Relaxed crystal structures

Fe8Co2Ga (C2/m), relaxed in r2SCAN:
{"group": "C2/m", "cell": {"a": 11.83, "b": 4.027, "c": 6.244, "beta": 120.21}, "sites": [["Ga", "2a", 0, 0, 0], ["Co", "4i", 0.6409, 0, 0.1906], ["Fe", "4i", 0.2703, 0, 0.3603], ["Fe", "4i", 0.9105, 0, 0.539], ["Fe", "4i", 0.5442, 0, 0.7325], ["Fe", "4i", 0.1841, 0, 0.9067]]}

Fe6CoSi (R-3m), relaxed in r2SCAN:
{"group": "R-3m", "cell": {"a": 4.005, "c": 19.756}, "sites": [["Fe", "6c", 0, 0, 0.1233], ["Fe", "6c", 0, 0, 0.2471], ["Fe", "6c", 0, 0, 0.3733], ["Co", "3a", 0, 0, 0], ["Si", "3b", 0, 0, 0.5]]}

Fe8Co2Ge (C2/m), relaxed in r2SCAN:
{"group": "C2/m", "cell": {"a": 11.833, "b": 4.018, "c": 6.239, "beta": 120.28}, "sites": [["Ge", "2a", 0, 0, 0], ["Co", "4i", 0.6397, 0, 0.1882], ["Fe", "4i", 0.2707, 0, 0.361], ["Fe", "4i", 0.91, 0, 0.5395], ["Fe", "4i", 0.5441, 0, 0.7303], ["Fe", "4i", 0.1839, 0, 0.9065]]}
